Relaxed structures from a DFT study of an adlayer of CHC on Si-terminated C49-TiSi2(021) (axes a < c < b)

They can include metastable forms and reference structures, such as a clean host or a free molecule. Learned potentials proposed many of the starting structures, and made any amorphous part.

A slab (60 Si and 30 Ti atoms), relaxed in rev-vdW-DF2 with the first 50 atoms held:
90
Lattice="11.7086 0 0 -1.6479 11.592 0 0 0 27.5" pbc="T T F"
Si 1.822 2.099 6
Si 10.859 4.418 6
Si 8.188 6.736 6
Si 5.517 9.055 6
Si 2.845 11.373 6
Si 8.806 2.053 6.371
Si 6.135 4.371 6.371
Si 3.464 6.689 6.371
Si 0.793 9.008 6.371
Si 9.83 11.326 6.371
Ti 7.108 0.096 7.026
Ti 4.437 2.414 7.026
Ti 1.766 4.732 7.026
Ti -0.906 7.051 7.026
Ti 8.132 9.369 7.026
Ti 11.299 2.226 7.299
Ti 8.627 4.544 7.299
Ti 5.956 6.863 7.299
Ti 3.285 9.181 7.299
Ti 0.614 11.499 7.299
Si 9.6 0.269 7.954
Si 6.929 2.587 7.954
Si 4.258 4.906 7.954
Si 1.586 7.224 7.954
Si -1.085 9.543 7.954
Si 4.876 0.222 8.325
Si 2.205 2.541 8.325
Si -0.466 4.859 8.325
Si 8.571 7.177 8.325
Si 5.9 9.496 8.325
Si 0.732 0.844 9.162
Si 9.77 3.162 9.162
Si 7.098 5.481 9.162
Si 4.427 7.799 9.162
Si 1.756 10.117 9.162
Si 7.717 0.797 9.533
Si 5.045 3.115 9.533
Si 2.374 5.434 9.533
Si -0.297 7.752 9.533
Si 8.74 10.07 9.533
Ti 3.347 1.158 10.188
Ti 0.676 3.477 10.188
Ti 9.713 5.795 10.188
Ti 7.042 8.114 10.188
Ti 4.371 10.432 10.188
Ti 10.209 0.97 10.46
Ti 7.538 3.289 10.46
Ti 4.866 5.607 10.46
Ti 2.195 7.926 10.46
Ti -0.476 10.244 10.46
Si 5.843 1.337 11.135
Si 3.172 3.655 11.136
Si 0.501 5.974 11.136
Si 9.538 8.293 11.135
Si 6.867 10.61 11.136
Si 1.149 1.324 11.516
Si 10.186 3.642 11.515
Si 7.515 5.961 11.516
Si 4.844 8.279 11.516
Si 2.172 10.598 11.516
Si 8.715 1.948 12.325
Si 6.045 4.266 12.326
Si 3.373 6.584 12.325
Si 0.701 8.903 12.325
Si 9.739 11.221 12.325
Si 3.925 1.826 12.814
Si 1.254 4.144 12.812
Si 10.291 6.463 12.813
Si 7.622 8.78 12.813
Si 4.949 11.099 12.813
Ti 11.251 2.172 13.337
Ti 8.58 4.49 13.337
Ti 5.909 6.808 13.337
Ti 3.237 9.127 13.337
Ti 0.566 11.445 13.337
Ti 6.461 2.049 13.614
Ti 3.791 4.367 13.614
Ti 1.119 6.686 13.613
Ti 10.156 9.005 13.615
Ti 7.485 11.323 13.614
Si 4.794 0.127 14.365
Si 2.121 2.447 14.365
Si -0.548 4.765 14.365
Si 8.489 7.083 14.366
Si 5.817 9.402 14.364
Si 8.887 2.146 14.641
Si 6.216 4.464 14.642
Si 3.545 6.783 14.64
Si 0.874 9.101 14.641
Si 9.911 11.42 14.641
